Relaxed structures: amorphous La78Hf14Zr8 oxide

A learned potential made each cell by melting and quenching, and DFT then relaxed it at 0 K.

A cell of the glass, with its volume free (Hf5La30O61Zr3), relaxed in r2SCAN+rVV10:
99
Lattice="11.6695 0 0 0 11.6695 0 0 0 11.6695" pbc="T T T"
O 7.899 1.553 0.029
O 6.751 5.907 0.131
Zr 2.192 6.114 0.065
O 10.746 4.539 0.245
O 3.931 5.082 0.278
La 8.405 4.047 0.377
O 3.016 7.903 0.367
O 0.438 6.958 0.59
Hf 0.174 2.92 0.651
La 11.232 9.115 0.726
O 0.336 11.509 0.678
O 3.484 1.09 0.762
Hf 3.231 3.159 0.821
La 5.868 1.175 1.02
O 1.534 4.548 1.377
La 9.335 0.517 1.537
La 7.832 7.893 1.579
O 3.951 10.079 1.949
O 10.274 2.604 2.035
O 5.297 7.881 2.187
O 1.383 2.247 2.294
La 5.462 5.444 2.266
La 2.166 11.6 2.28
O 8.712 5.552 2.42
La 11.059 5.903 2.395
O 9.622 9.796 2.377
O 6.97 3.192 2.542
Hf 3.111 8.18 2.455
O 1.336 9.217 2.458
O 7.114 11.33 2.549
O 4.132 3.325 2.686
O 3.153 6.188 3.033
La 2.217 4.176 3.878
O 7.586 8.616 3.917
La 5.385 9.837 3.918
O 9.353 0.724 4.077
La 8.61 3.854 4.068
Zr 8.61 10.358 4.061
La 5.602 1.937 4.15
O 11.462 4.336 4.163
O 11.378 7.325 4.207
O 3.979 0.22 4.296
La 11.381 1.902 4.36
O 3.192 8.617 4.427
O 1.197 0.141 4.478
O 5.958 5.839 4.642
La 0.826 9.362 4.872
O 6.965 11.063 5.327
O 8.984 5.407 5.708
La 4.039 6.707 5.738
O 9.819 10.081 5.69
O 4.148 2.539 5.798
Hf 2.786 0.67 5.912
O 6.995 2.567 5.914
O 2.005 5.386 5.893
La 7.47 7.198 5.875
La 11.324 6.077 6.123
O 5.501 8.525 6.057
O 1.39 2.118 6.376
O 10.013 2.466 6.39
La 8.548 0.667 6.545
O 2.307 10.505 6.583
O 0.501 8.267 6.982
Hf 5.491 2.216 7.431
O 4.169 0.555 7.521
La 5.574 10.23 7.579
La 8.509 4.368 7.817
La 10.161 9.335 7.92
O 6.751 0.678 8.039
La 2.306 4.467 8.024
O 3.999 5.849 7.976
O 6.962 6.164 8.008
La 11.515 2.171 8.147
O 11.379 4.494 8.175
O 9.724 7.108 8.194
O 7.781 9.498 8.393
La 1.951 9.409 8.544
O 10.055 0.177 8.585
O 6.633 3.356 8.645
O 4.018 2.995 8.691
O 1.377 0.211 9.236
O 4.104 9.5 9.26
La 5.319 4.797 9.816
La 7.812 7.359 9.809
O 1.687 5.949 9.852
O 0.012 9.512 9.927
La 3.489 1.085 9.974
O 8.793 5.012 9.983
La 10.943 6.059 10.087
La 7.754 11.345 10.07
Zr 11.36 11.612 10.408
O 10.946 1.926 10.746
O 5.501 11.556 10.789
O 1.873 2.835 10.992
O 4.946 2.875 11.347
O 7.044 9.068 11.322
O 9.637 10.815 11.27
La 4.822 9.354 11.516
O 9.513 7.523 11.63

A cell of the glass, with its volume free (Hf6La30O63Zr3), relaxed in r2SCAN+rVV10:
102
Lattice="11.7665 0 0 0 11.7665 0 0 0 11.7665" pbc="T T T"
O 8.94 10.683 0.32
La 0.103 3.529 0.377
O 4.929 3.098 0.543
O 2.402 0.467 0.583
O 9.276 3.316 0.628
Zr 3.912 10.659 0.556
O 3.899 6.583 0.725
O 8.669 8.043 0.786
La 0.349 11.239 1.124
La 8.951 1.089 1.176
O 5.28 9.204 1.2
O 5.142 0.385 1.258
O 11.354 8.843 1.276
O 2.289 3.657 1.559
O 2.483 9.632 1.643
O 10.993 5.378 1.745
La 6.196 4.233 2.204
O 8.045 5.67 2.201
La 7.301 9.66 2.195
La 3.304 1.793 2.393
O 7.642 2.373 2.627
La 10.186 7.385 2.68
La 3.997 7.77 2.796
O 11.577 2.8 2.871
O 10.447 11.757 2.859
La 9.486 3.994 3.14
La 1.182 5.022 3.23
O 1.506 0.344 3.417
O 5.026 5.716 3.592
O 1.704 7.247 3.561
O 5.003 2.944 3.832
O 8.447 8.438 3.796
O 5.79 8.579 3.948
La 1.302 9.536 4.005
Hf 11.536 1.203 4.061
O 7.373 11.174 4.145
O 11.007 8.531 4.627
La 6.931 1.697 4.691
O 7.59 4.328 4.653
O 10.877 5.636 4.676
La 6.994 6.696 4.803
O 2.536 4.231 4.904
O 3.333 9.988 4.866
O 9.826 2.01 5.166
Hf 4.437 4.435 5.152
La 9.297 10.165 5.169
O 11.34 11.381 5.642
La 5.576 10.178 5.665
O 4.736 0.736 5.78
O 0.849 1.87 5.789
Hf 11.717 7.084 5.923
O 4.966 6.077 6.279
La 2.323 11.702 6.285
O 1.288 8.583 6.377
La 8.869 4.036 6.664
O 6.653 2.733 6.816
O 7.779 6.132 6.949
O 7.882 9.615 6.919
Hf 10.85 1.258 6.967
O 4.163 3.66 7.02
O 1.193 5.82 7.011
La 1.741 3.48 7.206
La 3.126 7.324 7.506
O 10.592 7.414 7.483
O 4.695 8.993 7.511
Hf 4.991 1.795 7.559
O 10.966 3.141 7.743
O 9.133 0.934 7.909
O 2.97 1.484 7.86
O 5.691 11.703 8.182
O 0.26 0.327 8.287
La 6.014 4.922 8.367
La 8.4 7.795 8.447
O 2.553 10.601 8.424
La 0.203 9.609 8.489
O 8.199 4.004 8.857
Zr 4.482 10.258 9.062
La 7.85 11.148 9.139
La 0.036 5.875 9.244
O 1.458 7.79 9.271
O 9.61 9.68 9.426
O 5.179 2.685 9.5
O 4.244 6.124 9.459
La 9.491 2.523 9.828
O 6.333 9.446 9.781
La 1.843 0.903 9.909
O 1.711 3.233 9.887
O 7.175 6.388 10.072
O 10.578 4.447 10.44
O 10.233 7.281 10.414
O 4.277 0.089 10.518
O 3.655 9.276 10.757
O 0.237 9.967 10.828
O 7.495 1.219 10.876
La 5.48 7.638 11.04
La 3.296 4.608 11.145
Zr 5.55 1.569 11.167
O 1.273 5.73 11.291
Hf 10.016 9.113 11.407
O 11.218 1.266 11.606
La 8.902 5.686 11.606
La 1.646 7.987 11.621

A cell of the glass, with its volume free (Hf5La30O61Zr3), relaxed in r2SCAN+rVV10:
99
Lattice="11.7286 0 0 0 11.7286 0 0 0 11.7286" pbc="T T T"
La 4.958 11.658 0
La 11.372 7.809 0.119
La 5.927 3.604 0.185
Hf 8.799 0.467 0.285
La 4.928 7.737 0.378
O 8.129 2.268 0.751
O 10.298 5.623 0.781
O 7.178 11.084 0.793
O 1.634 6.159 0.892
La 2.184 3.73 1.109
Zr 2.126 10.011 1.125
O 3.97 2.016 1.162
O 11.692 2.993 1.18
La 8.196 6.532 1.275
O 1.558 0.146 1.712
O 9.472 8.5 1.944
O 9.817 11.641 1.858
O 6.672 4.609 2.176
O 6.491 7.79 2.235
O 3.923 10.797 2.16
O 1.231 8.738 2.403
O 3.806 7.729 2.6
Zr 3.322 0.929 2.832
Hf 2.074 6.739 2.784
La 7.491 9.878 2.826
La 10.786 4.647 3.007
O 3.067 4.989 2.968
La 11.389 1.07 3.063
O 1.858 2.31 3.152
La 7.439 2.395 3.255
La 5.462 5.974 3.556
O 0.206 6.61 3.667
O 9.094 5.98 3.78
La 10.817 8.76 3.795
O 4.759 1.909 3.933
O 9.739 2.658 3.868
O 7.511 0.334 4.289
La 3.473 9.349 4.396
O 5.706 9.839 4.481
O 11.256 10.989 4.654
O 2.941 11.63 4.71
La 2.791 3.462 4.932
O 0.666 4.34 4.969
O 2.39 7.154 4.999
O 7.279 3.661 5.125
O 8.419 9.059 5.062
O 4.556 4.862 5.504
La 5.248 0.35 5.627
O 6.26 6.957 5.564
Hf 0.552 6.187 5.775
La 9.154 11.323 5.904
La 8.748 6.627 5.978
O 11.044 7.808 6.056
Hf 6.516 8.929 6.182
La 9.359 3.251 6.333
La 1.169 0.127 6.645
O 11.02 1.63 6.645
Zr 6.018 4.072 6.672
O 10.649 5.23 6.708
O 4.516 8.953 6.661
O 2.241 2.387 6.941
La 3.881 6.708 6.938
O 7 10.732 6.982
O 5.578 2.226 7.154
O 1.706 5.781 7.43
O 8.575 1.345 7.517
O 7.669 4.907 7.518
O 1.63 9.83 7.643
O 4.059 0.1 7.691
O 7.474 7.971 7.83
O 10.38 10.805 7.919
La 0.532 3.556 7.984
O 4.871 4.816 8.28
La 11.514 8.69 8.342
La 6.677 0.658 8.683
Hf 10.189 0.957 8.802
O 0.53 1.052 8.885
La 3.628 2.091 8.873
O 10.19 3.101 8.938
La 3.619 9.881 8.955
La 6.61 6.086 9.328
O 4.226 7.427 9.268
La 7.948 9.347 9.73
O 5.797 10.493 9.859
O 0.934 7.429 9.964
O 8.565 11.682 9.972
O 1.912 3.56 10.135
La 2.603 5.929 10.08
O 9.979 8.369 10.153
O 3.061 0.315 10.375
O 5.578 1.868 10.356
O 10.391 1.289 10.919
O 7.72 4.817 10.998
La 0.942 0.849 11.149
O 7.008 7.671 11.085
La 9.832 3.683 11.209
O 4.51 5.433 11.542
O 3.559 9.465 11.526
O 0.718 10.133 11.485

A cell of the glass, with its volume free (Hf6La30O63Zr3), relaxed in r2SCAN+rVV10:
102
Lattice="11.7616 0 0 0 11.7616 0 0 0 11.7616" pbc="T T T"
Zr 9.855 7.703 0.025
La 9.902 3.998 0.077
La 1.71 9.743 0.07
O 0.006 7.927 0.467
Zr 9.486 11.618 0.553
O 5.674 5.864 0.716
O 3.018 7.705 0.903
O 2.333 0.35 1.005
La 0.62 1.772 1.137
O 7.67 3.867 1.089
O 11.368 11.207 1.123
O 9.85 1.758 1.22
Hf 5.023 7.765 1.189
O 9.961 6.236 1.668
O 7.049 8.211 1.69
O 4.881 9.849 1.75
O 7.863 11.4 1.73
O 4.243 2.41 2.001
O 11.41 3.892 2.086
La 6.612 1.824 2.182
O 1.505 5.831 2.306
La 7.633 6.004 2.327
O 1.834 9.69 2.394
La 3.351 11.507 3.023
La 2.616 3.873 3.136
Hf 11.348 5.801 3.116
O 4.747 7.13 3.099
La 2.496 7.724 3.339
La 11.458 10.058 3.329
O 1.514 1.88 3.546
La 6.752 9.833 3.523
La 10.257 2.411 3.558
O 5.522 0.331 3.7
O 6.675 4.649 3.875
O 11.652 7.66 3.854
O 8.049 1.818 4.202
O 9.226 9.768 4.253
O 10.947 0.378 4.391
O 9.721 5.36 4.443
O 0.555 4.719 4.737
O 3.163 5.441 4.772
O 1.553 10.697 4.827
O 4.317 9.438 5.009
La 5.356 6.121 5.103
O 7.075 7.858 5.053
La 7.79 3.643 5.602
La 9.425 7.945 5.628
O 10.274 2.811 5.834
La 0.97 1.006 5.851
La 5.671 1.085 5.926
O 6.999 10.889 5.901
La 9.238 11.687 5.922
O 3.442 0.384 6.221
Hf 10.886 4.772 6.158
Hf 2.826 9.942 6.201
O 5.566 3.572 6.343
La 2.045 5.842 6.712
O 2.036 8.158 6.656
O 11.277 6.624 6.901
La 6.179 9.19 7.022
O 10.246 9.656 7.054
O 9.094 4.749 7.239
O 7.91 1.648 7.325
O 4.369 6.373 7.26
O 10.921 0.733 7.552
O 0.291 3.929 7.698
O 1.601 11.03 7.658
O 8.022 8.105 7.788
O 4.093 9.954 7.929
Hf 3.403 0.148 8.418
O 5.019 1.333 8.377
La 9.836 2.641 8.354
La 4.697 4.048 8.404
La 0.287 8.481 8.352
O 2.253 1.979 8.856
La 8.497 6.186 8.936
O 2.607 5.069 9.125
La 9.12 9.911 9.172
La 4.073 7.632 9.255
O 6.932 10.644 9.268
O 6.154 5.682 9.416
La 0.366 0.279 9.465
La 7.001 1.324 9.629
Hf 1.157 3.656 9.61
O 10.05 7.728 9.791
O 8.294 3.61 10.006
O 1.979 7.913 9.965
O 11.595 10.01 10.042
O 2.877 11.393 10.245
O 11.406 2.384 10.323
O 9.215 0.366 10.373
O 5.442 3.247 10.503
O 11.613 5.069 10.468
O 5.271 8.402 10.984
Zr 6.659 4.701 11.184
O 8.43 6.11 11.327
La 3.824 1.738 11.522
O 1.976 3.378 11.566
O 5.974 0.771 11.719
La 1.536 6.161 11.661
O 9.008 9.557 11.664
La 6.485 10.236 11.696

A cell of the glass, with its volume free (Hf5La30O61Zr3), relaxed in r2SCAN+rVV10:
99
Lattice="11.6401 0 0 0 11.6401 0 0 0 11.6401" pbc="T T T"
O 6.655 0.729 0.043
O 1.307 3.731 0.14
La 8.255 8.929 0.231
O 6.074 5.507 0.277
La 1.824 8.853 0.264
O 3.651 1.478 0.663
O 6.149 9.643 0.857
Hf 8.069 1.796 1.095
La 4.604 3.775 1.157
La 8.303 5.388 1.642
La 10.713 11.263 1.587
La 1.226 5.56 1.709
O 11.087 2.135 1.914
O 6.213 2.261 1.919
La 5.114 7.796 1.897
La 5.15 11.635 1.921
La 1.724 1.659 2.007
O 3.6 5.832 2.085
O 0.87 7.949 2.193
O 3.51 9.542 2.16
O 10.65 5.426 2.374
O 9.487 9.4 2.39
O 8.702 0.526 2.536
O 7.393 7.493 2.513
O 8.479 3.299 2.622
O 0.858 11.21 3.072
O 2.229 3.597 3.424
La 10.445 7.554 3.45
O 4.871 3.83 3.621
O 3.375 0.997 3.664
La 10.464 3.439 3.818
O 6.289 0.16 4.01
La 2.295 8.836 3.997
Hf 3.605 5.409 4.081
La 6.784 2.509 4.158
La 8.28 10.512 4.196
O 8.559 5.859 4.28
O 1.744 6.195 4.254
O 5.039 6.838 4.307
Zr 7.084 7.333 4.607
Zr 3.48 2.555 4.859
O 6.493 9.195 5.05
O 0.235 8.301 5.165
La 1 0.145 5.37
O 8.65 3.043 5.534
O 9.064 8.344 5.548
O 11.235 2.018 5.588
O 10.226 10.943 5.559
O 2.915 10.386 5.799
O 5.175 2 5.93
O 11.219 5.096 5.94
O 3.771 4.557 5.959
La 5.258 11.117 6.105
O 2.79 7.595 6.164
O 2.295 1.947 6.339
Hf 1.075 6.472 6.301
La 8.888 5.219 6.484
O 6.93 6.605 6.497
Zr 10.702 9.215 6.628
La 9.305 1.231 6.779
O 7.544 11.322 7.003
La 4.647 6.593 7.085
La 0.6 3.238 7.42
O 0.454 10.594 7.516
O 0.319 7.774 7.688
O 5.127 9.391 7.796
O 1.722 5.374 7.884
La 7.532 8.737 7.891
La 2.472 9.239 7.852
La 4.815 3.035 8
O 9.791 9.241 8.428
O 7.242 3.001 8.53
O 8.959 6.334 8.5
O 10.625 1.649 8.683
O 5.434 5.161 8.828
O 4.936 0.889 9.035
O 3.601 7.347 9.015
O 2.294 2.969 9.098
La 7.306 0.813 9.564
O 11.376 4.539 9.589
La 10.961 11.037 9.656
La 10.755 7.09 9.779
La 7.625 5.021 9.867
O 6.398 7.562 9.897
O 7.494 10.102 9.872
Hf 1.758 4.832 10.006
O 2.716 10.26 10.061
La 2.8 1.008 10.238
La 5.134 9.641 10.193
Hf 4.738 6.401 10.39
O 3.618 4.774 10.833
La 10.873 2.715 11.05
O 1.209 6.587 11.03
O 11.043 9.337 11.201
O 0.702 0.591 11.351
O 9.394 0.703 11.368
O 9.02 6.731 11.434
O 8.548 3.449 11.529
O 4.004 7.911 11.544

A cell of the glass, with its volume free (Hf5La30O61Zr3), relaxed in r2SCAN+rVV10:
99
Lattice="11.7352 0 0 0 11.7352 0 0 0 11.7352" pbc="T T T"
La 6.789 2.043 0.085
O 9.108 1.408 0.376
O 2.53 0.996 0.62
O 4.603 6.539 0.89
O 10.203 4.285 0.976
O 0.928 7.601 1.046
O 1.223 3.47 1.075
O 7.38 4.028 1.13
Hf 10.022 11.378 1.101
O 4.153 3.399 1.415
O 5.561 10.126 1.379
O 11.385 9.892 1.7
La 6.26 7.921 1.841
La 3.334 10.804 1.775
La 0.141 5.49 1.895
O 6.144 1.379 2.203
O 10.845 1.028 2.447
O 8.759 10.654 2.435
La 9.114 3.005 2.605
La 3.634 5.402 2.747
Hf 0.592 8.559 2.969
La 1.178 2.035 3.143
O 7.861 6.904 3.063
Hf 4.725 2.39 3.179
O 3.382 0.82 3.292
O 1.949 6.877 3.433
O 10.962 7.001 3.365
O 2.3 9.584 3.352
La 6.852 11.306 3.458
O 11.346 3.807 3.606
O 5.547 4.183 3.785
O 5.15 6.874 3.754
O 2.966 3.425 3.986
O 8.458 1.364 4.274
O 8.495 4.463 4.431
Zr 6.829 5.748 4.438
La 9.293 8.081 4.608
O 11.315 9.459 4.614
La 10.286 11.623 4.638
O 5.104 10.136 4.66
O 5.304 1.736 5.09
La 3.424 8.017 5.082
O 8.293 10.181 5.182
O 0.838 0.996 5.279
La 10.893 4.956 5.529
La 3.372 11.731 5.542
La 7.442 2.728 5.786
O 7.329 7.239 5.818
La 3.967 3.861 6.054
O 2.963 5.912 6.244
O 6.209 4.739 6.263
O 2.284 9.619 6.401
O 10.717 7.139 6.486
La 6.478 9.67 6.569
O 9.221 4.232 7.139
O 4.826 8.155 7.132
La 0.015 9.482 7.074
O 10.536 11.498 7.057
O 3.12 1.921 7.208
O 0.53 4.18 7.37
O 4.826 11.12 7.421
La 0.671 1.65 7.568
La 6.304 6.444 7.825
O 7.7 1.761 7.9
La 2.273 5.433 8.408
La 3.317 9.531 8.497
O 4.565 5.025 8.622
La 5.055 1.329 8.683
La 10.639 6.368 8.705
O 1.299 11.116 8.715
Zr 8.841 3.291 8.791
O 10.333 8.984 8.939
O 7.434 9.569 8.917
La 9.079 11.57 8.999
O 10.271 1.848 9.127
O 8.351 6.697 9.066
O 1.387 7.465 9.281
O 7.318 3.93 10.017
O 10.128 4.408 9.984
O 3.916 11.459 10.025
O 6.804 0.389 10.141
O 1.591 2.123 10.091
O 4.506 8.267 10.102
Hf 8.643 8.446 10.122
Zr 1.848 0.052 10.573
O 4.627 2.671 10.626
La 5.868 10.12 10.745
O 2.807 4.938 10.892
La 5.201 4.933 10.854
O 10.163 7.253 11.018
La 11.632 9.104 11.162
O 9.26 10.173 11.2
O 11.606 0.013 11.301
La 11.122 2.54 11.275
La 2.807 7.429 11.371
O 2.212 9.888 11.433
O 7.279 7.785 11.478
Hf 2.806 2.923 11.647
La 8.597 5.474 11.565
